Relaxed surfaces of H2CMo4 (Pbam)

Miller indices refer to the conventional cell with roughly a = 4.6 Å, b = 10.3 Å, c = 3.0 Å. A slab's termination, or an adsorbate's site, needn't be the most stable one. Unless it was free, the lattice is the bulk crystal's, which may come from another functional.

A (010) slab (4 C, 8 H and 16 Mo atoms), relaxed in PBEsol:
28
Lattice="2.9673 0 0 0 4.6351 0 0 0 35.1516" pbc="T T F"
H 0 2.387 7.408
Mo 1.484 3.366 8.252
Mo 0 1.267 9.054
C 1.484 0.01 9.828
Mo 0 3.437 10.704
Mo 1.484 1.137 11.587
H 0 2.301 12.432
H 0 4.631 12.474
Mo 1.484 3.465 13.256
Mo 0 1.131 14.147
C 1.484 2.318 15.004
Mo 0 3.505 15.857
Mo 1.484 1.166 16.747
H 0 0.005 17.561
H 0 2.323 17.591
Mo 1.484 3.484 18.404
Mo 0 1.188 19.294
C 1.484 0 20.148
Mo 0 3.449 21.004
Mo 1.484 1.147 21.895
H 0 2.313 22.678
H 0 4.618 22.72
Mo 1.484 3.455 23.564
Mo 0 1.119 24.448
C 1.484 2.327 25.324
Mo 0 3.584 26.098
Mo 1.484 1.049 26.899
H 0 0.069 27.744

A (010) slab (4 C, 8 H and 16 Mo atoms), relaxed in PBEsol with the first 17 atoms held:
28
Lattice="2.9673 0 0 0 4.6351 0 0 0 34.3725" pbc="T T F"
Mo 1.484 1.15 11.629
H 0 2.313 12.441
H 0 4.63 12.475
Mo 1.484 3.468 13.287
Mo 0 1.133 14.176
C 1.484 2.318 15.033
Mo 0 3.502 15.891
Mo 1.484 1.168 16.78
H 0 0.005 17.592
H 0 2.322 17.626
Mo 1.484 3.485 18.438
Mo 0 1.184 19.327
C 1.484 0 20.185
Mo 0 3.451 21.043
Mo 1.484 1.15 21.931
H 0 2.313 22.744
H 0 4.63 22.777
H 0 2.371 7.494
H 0 4.522 7.571
Mo 1.484 3.432 8.237
Mo 0 1.23 9.074
C 1.484 0.005 9.879
Mo 0 3.444 10.746
Mo 1.484 3.459 23.616
Mo 0 1.11 24.493
C 1.484 2.335 25.367
Mo 0 3.631 26.157
Mo 1.484 1.023 26.893

A (111) slab (10 C, 20 H and 40 Mo atoms), relaxed in PBEsol:
70
Lattice="5.5035 0 0 1.5998 10.6012 0 0 0 26.3231" pbc="T T F"
H 5.936 6.531 7.064
Mo 2.121 7.514 7.449
Mo 5.025 8.21 7.775
H 2.209 1.465 7.975
C 5.033 3.828 8.124
Mo 1.377 4.832 8.142
C 3.172 9.128 8.138
Mo 4.041 5.656 8.221
Mo 0.548 2.12 8.679
Mo 3.234 2.943 8.735
H 4.252 0.956 8.87
H 2.312 6.374 8.926
Mo 6.844 9.759 9.08
Mo 4.088 10.587 9.285
Mo 6.018 7.012 9.733
Mo 3.285 7.843 9.959
H 0.72 0.676 10.069
H 4.254 6.034 10.178
Mo 5.237 4.224 10.342
Mo 2.467 5.068 10.53
C 3.437 3.23 10.724
C 1.491 8.564 10.732
Mo 4.425 1.379 10.893
Mo 1.633 2.25 11.094
H 2.642 0.449 11.3
H 6.212 5.705 11.402
Mo 5.206 9.254 11.527
Mo 2.476 10.107 11.737
Mo 4.442 6.4 12.167
Mo 1.732 7.283 12.388
H 4.596 0.172 12.539
H 2.669 5.469 12.585
Mo 3.68 3.609 12.777
Mo 0.884 4.481 12.977
C 1.856 2.65 13.162
C 5.408 7.95 13.162
Mo 2.828 0.818 13.346
Mo 5.535 1.69 13.546
H 2.643 10.431 13.738
H 4.62 5.128 13.784
Mo 3.58 8.617 13.935
Mo 6.373 9.501 14.157
Mo 2.836 5.794 14.587
Mo 5.609 6.646 14.796
H 4.603 10.195 14.922
H 1.07 4.85 15.023
Mo 2.079 3.049 15.229
Mo 4.791 3.92 15.431
C 5.779 2.07 15.599
C 3.821 7.337 15.591
Mo 1.245 0.231 15.793
Mo 3.979 1.075 15.981
H 6.561 9.866 16.145
H 2.992 4.624 16.255
Mo 2.027 8.058 16.365
Mo 4.798 8.888 16.59
Mo 1.224 5.314 17.038
Mo 3.971 6.141 17.243
H 3 9.527 17.397
H 4.963 4.343 17.453
Mo 0.478 2.356 17.588
Mo 3.164 3.179 17.644
Mo 6.774 10.245 18.102
Mo 2.335 0.467 18.181
C 4.182 1.471 18.199
C 2.14 6.773 18.185
H 1.503 3.835 18.348
Mo 5.79 7.69 18.548
Mo 3.191 8.386 18.874
H 4.879 9.369 19.259

A (100) slab (12 C, 24 H and 48 Mo atoms), relaxed in PBEsol:
84
Lattice="2.9673 0 0 0 20.6049 0 0 0 28.4951" pbc="T T F"
C 1.484 20.533 7.418
H 0 7.878 7.515
H 0 17.908 7.455
H 0 2.584 7.672
H 0 12.725 7.693
Mo 0 0.744 8.389
Mo 1.484 18.824 8.432
Mo 1.484 8.692 8.544
Mo 0 16.294 8.505
Mo 1.484 3.412 8.561
Mo 0 6.178 8.562
Mo 1.484 13.607 8.571
Mo 0 11.048 8.697
C 1.484 5.2 9.58
C 1.484 15.402 9.599
H 0 18.03 9.629
H 0 7.871 9.694
Mo 1.484 1.797 10.667
Mo 1.484 12.01 10.719
Mo 1.484 17.163 10.74
Mo 0 19.751 10.654
Mo 0 4.326 10.787
Mo 1.484 6.943 10.771
Mo 0 9.467 10.845
Mo 0 14.542 10.799
C 1.484 0.023 11.845
H 0 2.607 11.812
H 0 12.905 11.868
H 0 17.991 11.904
H 0 7.721 11.996
C 1.484 10.327 12.016
Mo 1.484 18.876 13.026
Mo 0 0.845 13.064
Mo 1.484 3.414 13.051
Mo 0 6.018 13.091
Mo 1.484 13.695 13.122
Mo 0 16.306 13.06
Mo 1.484 8.562 13.163
Mo 0 11.155 13.21
H 0 2.554 14.178
C 1.484 5.151 14.248
C 1.484 15.454 14.248
H 0 18.031 14.204
H 0 7.748 14.317
H 0 12.876 14.291
Mo 1.484 1.741 15.332
Mo 0 19.752 15.285
Mo 0 4.285 15.404
Mo 1.484 6.889 15.445
Mo 0 9.458 15.431
Mo 0 14.602 15.435
Mo 1.484 17.213 15.373
Mo 1.484 12.031 15.469
H 0 2.582 16.499
C 1.484 20.58 16.479
H 0 12.916 16.591
H 0 18.002 16.627
H 0 7.696 16.684
C 1.484 10.28 16.65
Mo 0 0.835 17.65
Mo 1.484 3.359 17.724
Mo 0 5.977 17.709
Mo 0 16.365 17.696
Mo 1.484 8.505 17.828
Mo 0 11.157 17.841
Mo 1.484 13.744 17.755
Mo 1.484 18.897 17.776
H 0 2.432 18.801
C 1.484 5.102 18.915
H 0 12.877 18.866
C 1.484 15.505 18.896
Mo 0 19.859 19.798
Mo 0 4.125 19.933
Mo 1.484 6.89 19.934
Mo 1.484 17.301 19.924
Mo 1.484 1.61 19.951
Mo 0 14.613 19.99
Mo 0 9.558 20.106
Mo 1.484 12.083 20.063
H 0 7.719 20.823
H 0 18.182 20.802
H 0 2.424 20.98
H 0 13 21.04
C 1.484 10.374 21.078

A (101) slab (10 C, 20 H and 40 Mo atoms), relaxed in PBEsol:
70
Lattice="5.5035 0 0 0 10.3025 0 0 0 27.0659" pbc="T T F"
H 3.968 7.961 7.375
Mo 0.135 6.859 7.464
Mo 3.028 6.148 7.622
C 1.191 5.125 7.764
H 3.828 2.772 8.158
Mo 4.848 4.405 8.567
Mo 2.108 8.526 8.642
Mo 2.163 3.572 8.693
Mo 4.941 9.344 8.753
C 3.105 0.003 8.968
H 0.374 7.681 9.141
H 0.337 2.474 9.15
Mo 1.321 0.789 9.744
Mo 4.084 1.643 9.761
Mo 1.329 6.015 9.833
Mo 4.066 6.874 9.814
H 2.309 2.477 10.375
C 5.036 5.125 10.435
H 2.311 7.723 10.464
Mo 0.52 3.363 11.008
Mo 3.232 4.254 11.005
Mo 0.516 8.563 11.025
Mo 3.29 9.443 11.038
C 1.487 0.002 11.626
H 4.245 2.553 11.626
H 4.254 7.754 11.726
Mo 5.203 0.861 12.253
Mo 2.476 1.735 12.26
Mo 5.28 5.975 12.327
Mo 2.49 6.878 12.306
H 0.692 2.578 12.896
C 3.452 5.138 12.92
H 0.718 7.692 12.936
Mo 4.429 3.397 13.52
Mo 1.633 4.296 13.521
Mo 4.435 8.548 13.546
Mo 1.727 9.447 13.545
H 2.642 2.54 14.13
C 5.411 10.289 14.146
H 2.668 7.729 14.17
Mo 3.584 0.824 14.739
Mo 0.87 1.727 14.76
Mo 3.661 6.012 14.813
Mo 0.884 6.886 14.805
H 4.61 2.603 15.34
C 1.873 5.153 15.439
H 4.619 7.704 15.44
Mo 2.844 3.411 16.04
Mo 0.07 4.292 16.028
Mo 2.84 8.514 16.058
Mo 0.128 9.405 16.061
H 1.049 2.572 16.602
C 3.828 10.276 16.63
H 1.051 7.629 16.691
Mo 2.031 0.864 17.233
Mo 4.797 1.723 17.252
Mo 2.039 5.941 17.322
Mo 4.779 6.794 17.305
H 2.986 2.53 17.925
H 3.023 7.625 17.916
C 0.255 5.155 18.098
Mo 3.923 4.193 18.313
Mo 1.252 3.375 18.423
Mo 1.197 8.723 18.373
Mo 4.015 9.556 18.499
H 5.035 7.923 18.908
C 2.169 10.277 19.301
Mo 0.332 0.997 19.444
Mo 3.225 1.708 19.602
H 4.896 2.81 19.691
